Relaxed structures from a DFT study of interstitial O near the interface of amorphous Al2O3 on amorphous InGaZnO4

They can include metastable forms and reference structures, such as a clean host or a free molecule. Learned potentials proposed many of the starting structures, and made any amorphous part.

A periodic cell (Al52Ga20In20O159Zn20, charge -1, net moment 1 μB), relaxed in HSE06:
271
Lattice="11 0 0 0 11 0 0 0 25.6374" pbc="T T T"
O 0.292 9.919 0.249
Ga 8.32 3.755 0.319
O 7.601 9.471 0.251
In 2.607 3.951 0.487
Zn 6.911 0.232 0.648
Zn 3.599 0.538 0.686
O 5.729 7.199 0.668
Ga 5.709 5.312 1.084
O 9.007 5.322 1.097
In 3.605 7.521 1.073
O 1.414 7.71 1.126
In 9.432 9.085 1.082
O 5.872 3.228 1.188
In 10.976 6.137 1.162
O 3.856 5.4 1.291
O 3.092 2.216 1.634
O 9.085 2.678 1.631
Zn 10.99 2.887 1.627
O 3.364 9.79 1.577
O 0.407 0.964 1.753
Zn 1.49 9.641 1.835
O 0.931 4.462 2.188
O 5.766 0.289 2.275
O 9.68 7.525 2.538
Ga 5.824 2.091 2.572
O 8.842 10.545 2.55
O 6.4 5.563 2.876
Zn 8.46 5.784 2.949
Ga 10.407 0.294 3.131
O 4.334 7.699 3.085
Ga 2.874 2.011 3.427
In 4.319 9.875 3.449
Zn 8.854 2.824 3.541
O 0.437 9.71 3.497
O 1.101 6.699 3.701
O 7.172 1.993 3.825
O 4.625 2.65 3.894
Zn 5.018 4.668 3.996
Ga 1.363 4.85 3.964
Ga 10.784 7.955 3.961
O 2.935 0.329 4.094
In 7.461 10.901 4.226
O 9.283 4.522 4.274
Zn 2.921 7.098 4.275
In 6.056 7.34 4.308
O 1.664 2.971 4.371
O 6.079 9.403 4.392
O 10.106 1.437 4.538
O 3.219 5.154 4.554
Zn 1.653 10.176 5.018
O 7.917 6.904 5.051
O 2.999 8.816 5.126
Ga 5.697 2.375 5.538
O 6.173 4.175 5.54
O 8.779 10.075 5.634
Zn 0.106 2.896 5.671
O 10.666 8.076 5.75
O 0.833 4.853 5.856
O 6.633 0.895 6.016
In 8.23 4.988 5.97
O 5.049 6.814 6.101
In 2.767 3.981 6.337
O 4.111 2.278 6.579
In 9.78 0.504 6.686
Zn 0.287 6.479 6.717
In 8.711 8.208 6.666
O 0.842 10.72 6.703
In 3.879 8.267 6.946
Zn 2.723 0.895 7.121
O 9.712 2.579 7.101
O 1.468 2.509 7.207
O 4.141 10.373 7.286
Zn 5.602 5.381 7.387
O 9.41 6.218 7.363
O 1.772 7.608 7.58
In 6.402 10.807 7.73
O 7.402 4.408 7.803
O 7.023 8.782 7.801
Ga 0.811 9.208 7.796
O 3.941 4.475 7.961
O 8.453 0.398 8.365
O 10.12 8.861 8.433
In 8.021 2.539 8.565
Ga 4.369 2.719 8.562
O 6.018 1.891 8.677
In 0.206 3.026 8.811
Zn 8.515 5.497 9.011
O 4.176 8.31 9.045
O 3.3 1.146 9.137
O 1.918 9.746 9.24
Ga 3.859 10.186 9.167
O 5.852 6.115 9.251
O 10.925 1.097 9.544
Zn 2.181 7.609 9.597
O 9.415 3.8 9.674
In 6.288 8.144 9.662
O 5.664 10.397 9.749
Ga 9.941 7.884 10.018
Zn 1.62 0.482 10.061
O 1.578 3.889 10.091
O 8.279 7.046 10.174
In 9.333 0.139 10.398
O 4.415 3.489 10.351
Ga 4.63 5.344 10.362
O 0.415 6.869 10.37
Zn 6.005 1.166 10.609
O 7.903 1.657 10.665
O 3.153 6.462 10.799
Ga 2.825 3.049 11.231
O 9.75 9.298 11.228
O 2.152 1.371 11.734
In 9.117 2.99 11.725
In 1.128 5.321 11.66
O 3.078 9.358 11.705
Ga 4.18 7.677 11.916
O 5.854 8.499 11.853
O 5.392 5.947 11.996
Zn 7.409 6.317 11.968
O 5.024 1.446 12.239
O 0.001 3.415 12.362
Zn 3.629 0.125 12.465
O 9.908 0.942 12.465
O 8.16 4.637 12.461
O 2.793 4.266 12.585
Ga 0.673 1.337 12.965
Ga 9.77 8.7 13.007
O 8.173 7.761 13.118
Ga 2.131 8.996 13.294
Zn 4.326 5.038 13.427
O 0.5 8.086 13.361
O 3.316 7.431 13.497
O 0.387 5.541 13.617
Ga 6.604 8.622 13.618
Ga 5.825 2.206 13.669
O 7.687 2.252 13.667
O 1.4 10.742 13.745
O 5.884 3.982 14.095
Al 7.797 4.135 14.111
O 4.146 10.303 14.137
Al 0.06 3.9 14.173
O 6.766 10.393 14.182
In 8.604 0.579 14.4
O 0.928 2.363 14.42
O 9.612 9.824 14.387
Al 0.524 6.881 14.71
O 9.415 3.741 14.896
O 7.494 5.643 15.059
O 5.658 7.841 15.106
O 2.769 9.166 15.202
O 5.353 1.518 15.349
Al 3.661 7.516 15.316
Al 5.394 10.752 15.265
O 4.189 5.732 15.379
Al 1.691 10.566 15.513
O 1.986 6.709 15.631
O 10.162 7.261 15.688
Al 5.879 5.578 15.847
O 3.111 3.396 15.856
O 0.722 4.269 16.005
Al 2.471 5.035 16.091
Al 8.622 6.545 16.145
Al 9.596 9.343 16.125
Al 1.41 2.494 16.173
O 2.291 0.964 16.328
O 8.135 8.287 16.339
O 0.356 9.807 16.404
O 8.579 10.927 16.429
Al 4.613 2.742 16.457
O 10.718 1.927 16.745
Al 9.812 3.469 16.697
O 5.802 4.047 16.837
Al 6.452 8.311 16.818
O 5.423 9.846 16.759
O 8.108 2.644 17.195
O 8.878 5.067 17.208
O 6.594 6.479 17.287
O 3.921 7.709 17.274
Al 7.344 4.132 17.676
Al 8.077 0.975 17.752
O 4.354 1.878 17.938
O 2.504 5.254 17.854
Al 4.182 9.327 17.906
O 2.741 10.192 17.859
O 1.669 2.636 18.144
Al 0.978 9.646 18.079
Al 2.666 1.044 18.206
Al 2.713 6.915 18.334
O 1.355 7.986 18.524
O 6.586 0.501 18.625
Al 10.934 1.832 18.631
O 10.358 3.576 18.555
O 6.67 8.543 18.643
O 10.207 9.161 18.641
Al 1.168 4.334 18.689
O 0.891 0.247 18.894
O 9.362 0.906 18.946
O 0.135 5.796 18.928
Al 7.165 6.827 19.037
Al 9.47 5.09 19.197
O 8.915 6.86 19.228
O 7.461 4.723 19.323
Al 10.689 7.492 19.258
Al 5.2 1.495 19.463
O 4.58 9.368 19.683
Al 9.532 10.358 19.732
Al 6.43 9.982 19.766
O 3.409 0.927 19.938
O 3.464 6.783 19.941
O 5.968 6.413 20.305
O 1.897 4.304 20.385
O 0.503 1.96 20.491
O 6.012 2.822 20.457
O 8.03 10.092 20.515
Al 4.873 7.79 20.747
Al 0.987 0.246 20.766
Al 6.185 4.655 20.772
O 5.657 0.366 20.877
O 9.754 4.783 20.947
O 2.082 9.798 20.903
O 0.102 7.521 21
Al 3.775 10.495 20.956
Al 2.97 5.533 21.075
O 10.462 10.423 21.17
Al 1.339 3.045 21.502
O 6.217 8.77 21.508
O 4.4 4.619 21.647
Al 6.636 1.691 21.813
Al 0.058 5.827 21.793
Al 1.664 8.206 21.782
O 3.63 8.24 22.02
Al 7.613 9.612 22.148
O 1.823 6.324 22.161
O 8.293 2.373 22.263
O 7.205 4.882 22.307
Al 8.898 4.228 22.396
O 2.718 2.496 22.54
O 1.029 0.496 22.593
O 0.429 4.003 22.64
O 3.904 10.964 22.758
Al 4.183 3.399 22.914
Al 10.633 10.266 22.927
O 7.033 0.12 23.015
O 9.074 9.094 23.033
O 5.645 2.424 23.125
O 9.813 5.965 23.106
Al 2.508 0.883 23.331
O 0.777 8.867 23.302
O 5.06 6.468 23.643
Al 4.174 7.933 23.641
Al 6.605 5.772 23.723
Al 5.389 10.848 23.719
Al 9.306 7.481 23.784
Al 8.721 1.74 23.876
O 10.01 0.55 24.219
O 9.331 3.561 24.222
O 7.61 7.169 24.216
Al 0.116 3.943 24.334
O 5.389 9.15 24.265
O 4.099 3.501 24.685
O 2.857 8.062 24.776
O 2.18 0.55 24.99
Al 5.744 2.665 25.021
Al 1.068 8.399 25.026
O 6.715 4.62 25.114
O 5.218 0.832 25.199
O 7.523 1.97 25.185
O 1.025 5.135 25.231
Al 6.58 8.226 25.206
O 0.596 2.58 25.346
O 10.287 7.672 25.255
Al 0.468 0.752 25.513

A periodic cell (Al104Ga40In40O317Zn40, charge +2, net moment 2 μB), relaxed in HSE06:
541
Lattice="11 11 0 -11 11 0 0 0 25.6374" pbc="T T T"
O -3.426 9.462 0.222
O 7.578 9.469 0.219
O 0.258 9.911 0.242
O 0.261 20.91 0.234
Ga -2.698 3.747 0.292
Ga -2.701 14.754 0.307
In 2.589 3.955 0.472
In 2.586 14.951 0.483
O -5.306 7.195 0.644
O 5.698 7.2 0.641
Zn -4.081 11.227 0.651
Zn 6.916 11.233 0.65
Zn -7.462 11.545 0.655
Zn 3.54 11.544 0.662
In -1.599 9.074 1.05
In -1.595 20.074 1.045
O -2.017 5.317 1.071
In -0.05 6.134 1.141
In -7.428 7.513 1.063
In 3.575 7.518 1.058
O 1.388 7.709 1.117
Ga -5.311 16.315 1.059
O -2.018 16.326 1.082
Ga 5.686 16.31 1.058
In -0.05 17.139 1.141
O 1.388 18.712 1.121
O -5.145 14.221 1.168
O 5.839 14.229 1.166
O 3.838 5.395 1.285
O 3.835 16.392 1.297
O -1.924 2.675 1.606
Zn -0.016 2.888 1.603
O -7.664 9.813 1.574
O 3.329 9.818 1.589
O -7.941 13.215 1.618
O 3.057 13.209 1.631
O -1.934 13.681 1.624
Zn -0.022 13.894 1.622
O 0.395 0.961 1.724
O 0.383 11.964 1.737
Zn -9.542 9.644 1.824
Zn 1.453 9.637 1.829
O 0.906 4.471 2.183
O 0.903 15.486 2.19
O -5.176 11.285 2.332
O 5.814 11.289 2.325
O -1.364 7.529 2.521
O -2.209 10.563 2.494
O 8.798 10.572 2.474
O -1.349 18.542 2.53
Ga -5.192 13.105 2.558
Ga 5.792 13.112 2.555
O -4.627 5.572 2.856
Zn -2.567 5.796 2.912
O -4.629 16.57 2.854
Zn -2.559 16.8 2.929
O -6.728 7.707 3.077
O 4.273 7.704 3.065
Ga -0.643 11.293 3.086
Ga 10.361 11.299 3.07
In -6.724 9.886 3.443
Ga -8.161 13.025 3.41
Ga 2.829 13.014 3.424
Zn -2.176 2.868 3.498
O 0.388 9.717 3.49
In 4.251 9.879 3.469
Zn -2.167 13.849 3.524
O 0.405 20.736 3.496
O 1.042 6.714 3.711
O 1.055 17.733 3.745
O 7.138 13.069 3.819
O -3.866 13.057 3.854
O -6.409 13.676 3.86
O 4.582 13.67 3.868
Zn 4.965 15.679 3.947
Ga 1.333 4.874 3.955
Ga -0.278 7.97 3.953
Zn -6.027 15.683 3.956
Ga 1.342 15.882 3.962
Ga -0.262 18.996 3.96
In -3.631 10.895 4.141
In 7.354 10.912 4.1
O 2.892 11.35 4.143
O -8.085 11.356 4.109
O -1.723 4.548 4.265
Zn 2.862 7.118 4.252
In -5.002 7.326 4.278
In 6.002 7.336 4.256
O -1.717 15.541 4.265
Zn 2.872 18.136 4.288
O 1.651 3.005 4.37
O -4.991 9.382 4.42
O 6.009 9.388 4.404
O 1.642 14.009 4.363
O -0.901 1.456 4.48
O -0.902 12.448 4.496
O 3.191 5.183 4.558
O 3.195 16.192 4.568
O -3.13 6.92 5.024
Zn -9.383 10.217 5.02
Zn 1.588 10.169 5.02
O -3.13 17.898 5.003
O 2.944 8.821 5.13
O -8.028 8.859 5.149
O -2.271 10.076 5.525
O 8.711 10.055 5.476
Ga -5.289 13.395 5.456
Ga 5.682 13.406 5.482
O -4.861 15.212 5.53
O 6.121 15.22 5.524
Zn 0.084 2.95 5.624
O -0.398 8.108 5.749
Zn 0.104 13.949 5.651
O -0.388 19.137 5.766
O 0.817 4.891 5.876
In -2.804 5.021 5.937
O 6.546 11.874 5.922
O 0.829 15.892 5.875
In -2.783 16 5.945
O -4.49 11.843 5.95
O -5.958 6.856 6.127
O 5.031 6.854 6.09
In 2.751 4.013 6.33
In 2.767 15.015 6.346
In -1.24 11.533 6.509
In 9.734 11.513 6.457
In -2.374 8.241 6.583
O -6.868 13.32 6.562
O 4.113 13.301 6.571
In -2.389 19.223 6.551
Zn 0.235 6.524 6.705
O -10.206 10.732 6.721
O 0.818 10.732 6.727
Zn 0.241 17.519 6.677
In -7.124 8.327 6.931
In 3.821 8.259 6.938
O -1.293 2.565 7.035
O -1.282 13.593 7.042
Zn 2.703 11.923 7.078
O 1.46 2.518 7.167
Zn -8.301 11.948 7.168
O 1.469 13.529 7.175
O 4.124 10.346 7.294
Zn -5.385 16.412 7.31
O -1.636 17.306 7.348
O -1.651 6.307 7.379
O -6.94 10.44 7.435
Zn 5.585 16.372 7.352
O 1.707 7.671 7.616
In 6.315 10.803 7.634
O 1.719 18.664 7.586
In -4.675 10.834 7.708
O -3.595 4.395 7.76
O -3.986 8.834 7.83
O 7.027 8.814 7.803
O -3.588 15.424 7.784
Ga 0.777 20.257 7.843
Ga 0.797 9.289 7.901
O 3.956 4.52 7.97
O 3.947 15.476 7.998
O 8.389 11.406 8.118
O -2.596 11.425 8.17
Ga -6.506 13.772 8.428
In 8.025 13.531 8.497
In -2.899 13.567 8.513
Ga 4.369 13.695 8.534
O -0.914 9.066 8.588
O 6.033 12.854 8.641
O -0.885 20.047 8.639
In 0.13 2.939 8.726
O -4.912 12.903 8.666
In 0.234 14.031 8.795
Zn -2.5 5.478 8.996
O -6.807 8.261 9.027
Zn -2.443 16.511 8.988
O 4.124 8.287 9.081
O 3.295 12.14 9.088
O 5.844 6.135 9.184
Ga 3.838 10.203 9.172
O -7.745 12.389 9.176
O -5.097 6.055 9.257
O -9.055 9.72 9.326
Ga -7.164 10.101 9.307
O 1.929 9.75 9.362
O -0.065 12.107 9.534
Zn 2.207 18.456 9.506
O -0.107 1.054 9.579
O -1.601 3.761 9.638
Zn 2.224 7.566 9.588
In -4.713 8.079 9.632
In 6.266 8.134 9.629
O -1.559 14.811 9.641
O -5.383 10.409 9.835
O 5.646 10.353 9.779
In 9.267 10.876 9.944
O 1.556 3.878 9.97
In -1.66 10.957 10.006
O 1.654 14.875 10.023
Ga -1.098 7.921 10.062
Zn 1.632 11.523 10.11
Ga -1.022 18.894 10.133
O -2.727 7.042 10.2
O -2.697 18.067 10.192
Ga 4.641 5.303 10.27
O 0.391 6.914 10.293
Zn -9.575 11.226 10.295
Ga 4.675 16.251 10.347
O 4.495 14.393 10.36
O -6.562 14.466 10.358
O 0.451 17.875 10.369
Zn 6.071 12.221 10.541
Ga -8.214 13.639 10.537
Zn -4.876 12.268 10.561
O -2.929 12.534 10.6
O 8.032 12.467 10.582
O 3.198 17.396 10.75
O 3.091 6.301 10.842
Ga 2.853 13.997 11.195
O -1.277 9.359 11.268
O -1.229 20.371 11.296
In 0.94 5.288 11.43
O -8.944 12.386 11.646
In 1.171 16.294 11.606
In -1.86 2.792 11.747
O 2.168 12.38 11.713
O -7.624 9.394 11.795
In -1.82 13.864 11.757
O 5.494 5.946 11.861
Ga -6.788 7.497 11.948
Ga 4.197 7.52 11.942
O -5.121 8.462 11.931
O 3.328 9.27 11.917
Zn -3.414 17.288 11.931
O -5.581 5.912 12.003
Zn -3.513 6.242 11.954
O 5.864 8.499 11.963
O 5.227 12.177 12.247
O -0.11 3.697 12.272
O -5.718 12.22 12.253
O -0.047 14.659 12.286
O -2.892 4.505 12.376
Zn -5.973 10.323 12.38
Zn 4.996 10.294 12.425
O -2.854 15.557 12.431
O 2.838 15.247 12.508
O -0.899 1.075 12.802
O -0.888 12.079 12.78
O 3.174 3.791 12.874
Ga 0.906 1.245 13.08
Ga -1.228 8.896 13.056
Ga 0.924 12.311 13.057
Ga -1.21 19.933 13.105
O -2.72 7.729 13.174
O -2.718 18.769 13.191
O 0.569 8.221 13.335
Ga -8.693 9.118 13.327
Ga 2.171 9.23 13.321
O -7.606 13.764 13.447
Zn 4.349 15.873 13.441
O 0.549 19.292 13.419
O 0.847 5.533 13.544
O 3.278 18.39 13.494
Zn 4.689 5.322 13.558
O 3.594 7.042 13.568
O 0.581 16.625 13.627
Ga 5.932 13.011 13.69
Ga -5.029 13.071 13.696
Ga -4.324 8.419 13.75
Ga 6.679 8.431 13.79
O -3.188 13.214 13.795
O 7.793 13.177 13.774
O -9.435 10.758 13.916
Al -3.261 4.056 14.044
O 1.475 10.794 13.977
O 5.872 14.812 13.986
O -5.098 14.886 14.009
Al 0.079 4.012 14.078
O -4.744 10.175 14.053
O 6.239 10.18 14.097
Al 0.073 15.012 14.078
Al -3.216 15.093 14.094
O 1.05 2.552 14.307
O 1.039 13.557 14.338
O -1.485 9.9 14.543
Al 0.722 6.918 14.566
O 9.491 9.921 14.605
Al 0.654 17.988 14.642
O -1.555 3.883 14.821
In -1.68 12.046 14.789
In 9.277 12.038 14.805
O -1.542 14.849 14.865
O -3.55 5.574 15.017
O 3.054 9.15 15.003
O -7.867 9.24 15.1
O -3.529 16.593 15.098
O -5.233 7.61 15.221
Al -7.346 7.513 15.327
O 5.775 7.617 15.276
O 4.141 16.707 15.329
Al 3.701 7.475 15.365
O 5.322 12.448 15.38
O -5.65 12.47 15.376
O -0.772 7.174 15.452
O 4.197 5.676 15.561
O -0.785 18.228 15.612
O 2.011 6.748 15.699
Al -9.029 10.434 15.675
Al 1.973 10.406 15.715
Al -4.806 10.925 15.656
Al 6.178 10.931 15.695
O 1.988 17.774 15.722
Al -5.168 5.707 15.84
O 3.093 14.413 15.844
O 3.09 3.401 15.892
O 0.681 4.287 16.035
Al -2.321 6.446 15.986
Al -1.128 8.911 15.967
Al -5.114 16.69 15.996
Al 1.399 2.531 16.091
Al 2.48 5.05 16.138
Al 1.431 13.524 16.085
O 0.686 15.273 16.098
Al 2.464 16.056 16.093
Al -2.335 17.485 16.104
Al -1.145 19.964 16.069
O -3.157 11.284 16.201
O 7.819 11.31 16.237
O -8.765 12.008 16.314
O 2.268 11.997 16.31
O -0.475 1.898 16.391
O -2.743 8.192 16.352
O 8.224 8.246 16.401
O 0.465 9.611 16.382
O -0.446 12.868 16.43
Al 4.609 13.764 16.422
O 0.484 20.663 16.378
Al -6.371 13.76 16.451
Al -1.189 3.578 16.655
Al -1.144 14.566 16.671
O -5.439 9.739 16.783
O 5.525 9.754 16.817
O 5.76 15.105 16.765
Al -4.431 8.217 16.926
O -5.186 15.064 16.854
Al 6.551 8.248 16.97
O -2.063 5.15 17.178
O -2.868 13.758 17.247
O 8.084 13.813 17.225
O -2.064 16.122 17.231
O -7.041 7.664 17.281
O 3.947 7.677 17.312
O -4.349 6.391 17.369
O -4.322 17.43 17.438
Al -3.708 4.332 17.615
O 2.72 10.127 17.625
O -8.255 10.164 17.677
Al -3.653 15.236 17.696
Al -6.789 9.307 17.834
Al -3.071 12.106 17.77
Al 7.906 12.163 17.785
O 2.498 5.225 17.894
Al 4.194 9.31 17.879
O -6.699 12.914 17.94
O 4.306 12.934 17.932
O 2.532 16.221 17.86
O 1.527 2.592 18.06
Al 0.966 9.559 18.108
Al 2.641 12.055 18.145
O 1.552 13.579 18.058
Al 0.997 20.586 18.093
Al -8.365 12.053 18.151
Al 2.746 17.882 18.342
Al 2.748 6.88 18.377
O -0.683 3.514 18.488
O -0.655 14.506 18.504
O 1.384 7.935 18.596
O -0.783 9.082 18.629
O -4.497 11.527 18.642
Al 1.166 15.308 18.638
O 1.388 18.951 18.568
O -0.792 20.1 18.572
Al -0.101 1.803 18.684
Al 1.147 4.31 18.679
O -4.226 8.503 18.702
O 6.766 8.526 18.745
O 6.498 11.546 18.658
O -1.642 11.789 18.746
O 9.345 11.818 18.743
Al -0.09 12.785 18.659
O -10.11 11.218 18.829
O 0.905 11.201 18.827
O 0.109 5.742 18.919
O 0.132 16.751 18.893
Al -3.787 6.786 19.145
Al -1.548 5.045 19.236
Al -1.517 16.051 19.232
Al -3.77 17.807 19.183
O -3.521 4.735 19.326
Al -0.306 7.431 19.317
O -2.036 17.835 19.345
Al -0.285 18.441 19.287
O -2.056 6.825 19.355
O -3.5 15.721 19.375
Al -5.871 12.498 19.479
Al 5.122 12.511 19.476
O -6.436 9.34 19.618
O 4.555 9.347 19.645
Al -1.512 10.297 19.679
Al 9.489 10.308 19.658
Al -4.608 9.96 19.792
Al 6.391 9.985 19.816
O -7.66 11.88 19.891
O 3.355 11.86 19.87
O 3.472 17.741 19.949
O 3.496 6.731 19.968
O -5.042 6.386 20.34
O 1.885 15.247 20.345
O 1.891 4.245 20.365
O 5.981 6.391 20.376
O 0.47 12.913 20.447
O 0.463 1.924 20.456
O -3.004 10.185 20.517
O 8.006 10.205 20.521
O -5.006 13.795 20.458
O 5.986 13.807 20.454
Al -6.145 7.761 20.739
Al -10.008 11.2 20.721
Al 0.98 11.198 20.729
Al 4.869 7.765 20.763
O -8.928 9.754 20.846
Al -4.828 15.619 20.805
Al 6.156 15.626 20.788
O 2.063 9.755 20.857
Al -7.236 10.459 20.944
O -5.426 11.344 20.875
O 5.574 11.36 20.89
O -1.22 4.692 20.957
O 0.109 7.466 21.037
Al 3.755 10.459 20.959
O -1.205 15.706 20.955
O 0.122 18.474 21.012
Al 2.969 5.475 21.08
O -0.554 10.387 21.103
Al 2.958 16.477 21.059
O -0.542 21.379 21.08
O -4.788 8.778 21.442
Al 1.315 2.999 21.493
O 6.218 8.799 21.459
Al 1.308 14.005 21.478
O 4.395 4.568 21.648
O 4.384 15.576 21.638
Al 0.071 5.77 21.83
Al 1.664 8.174 21.788
Al -4.39 12.654 21.817
Al 6.6 12.671 21.815
Al 0.074 16.782 21.822
Al 1.672 19.174 21.775
O -7.374 8.255 22
O 3.627 8.267 22.008
Al -3.405 9.616 22.137
Al 7.606 9.634 22.143
O 1.845 6.288 22.165
O 8.261 13.348 22.244
O 1.841 17.285 22.159
O -3.813 4.858 22.301
O -2.729 13.345 22.25
O -3.801 15.852 22.317
Al -2.134 4.196 22.396
Al -2.116 15.2 22.397
O -9.994 11.475 22.528
O 1.003 11.477 22.537
O -8.296 13.451 22.507
O 2.699 13.456 22.496
O 0.463 3.987 22.644
O 0.455 14.979 22.643
O -7.129 10.932 22.752
O 3.866 10.941 22.759
Al -0.39 10.248 22.883
Al -6.841 14.356 22.915
Al 4.148 14.369 22.911
Al -0.384 21.244 22.866
O -1.939 9.076 22.991
O 9.07 9.079 22.985
O -4.008 11.102 23.001
O 7.003 11.117 23.015
O -1.208 5.93 23.099
O -5.382 13.381 23.127
O 5.61 13.394 23.126
O -1.202 16.94 23.092
O 0.768 8.866 23.283
Al -8.526 11.847 23.302
Al 2.469 11.859 23.309
O 0.773 19.863 23.273
O -5.962 6.458 23.602
O 5.046 6.47 23.595
Al -6.85 7.921 23.63
Al 4.153 7.931 23.636
Al -4.418 5.763 23.706
Al -5.646 10.84 23.725
Al 5.355 10.85 23.726
Al -4.413 16.767 23.712
Al -1.715 7.46 23.758
Al -1.711 18.465 23.755
Al -2.292 12.73 23.868
Al 8.691 12.712 23.857
O -1.687 3.536 24.193
O -3.413 7.163 24.188
O -5.631 9.134 24.237
O 5.369 9.145 24.242
O -1.005 11.534 24.185
O 9.994 11.529 24.17
O -1.682 14.545 24.204
O -3.408 18.17 24.188
Al 0.096 3.927 24.327
Al 0.104 14.928 24.331
O -6.924 14.477 24.678
O 4.063 14.48 24.677
O 2.833 8.058 24.764
O 2.833 19.051 24.763
Al 1.042 8.401 25.013
O -8.865 11.524 24.956
O 2.134 11.533 24.964
Al -5.278 13.64 25.018
Al 5.714 13.65 25.016
Al 1.046 19.4 25.008
O -4.307 4.615 25.097
O -4.303 15.623 25.107
O 1.002 5.123 25.222
O -0.731 7.663 25.226
Al -4.444 8.216 25.184
Al 6.559 8.223 25.183
O -5.802 11.809 25.22
O 5.193 11.818 25.22
O -3.492 12.958 25.175
O 7.502 12.96 25.173
O 1.005 16.127 25.224
O -0.728 18.663 25.224
O 0.57 2.563 25.327
O 0.568 13.569 25.344
Al 0.43 0.739 25.486
Al 0.43 11.743 25.501
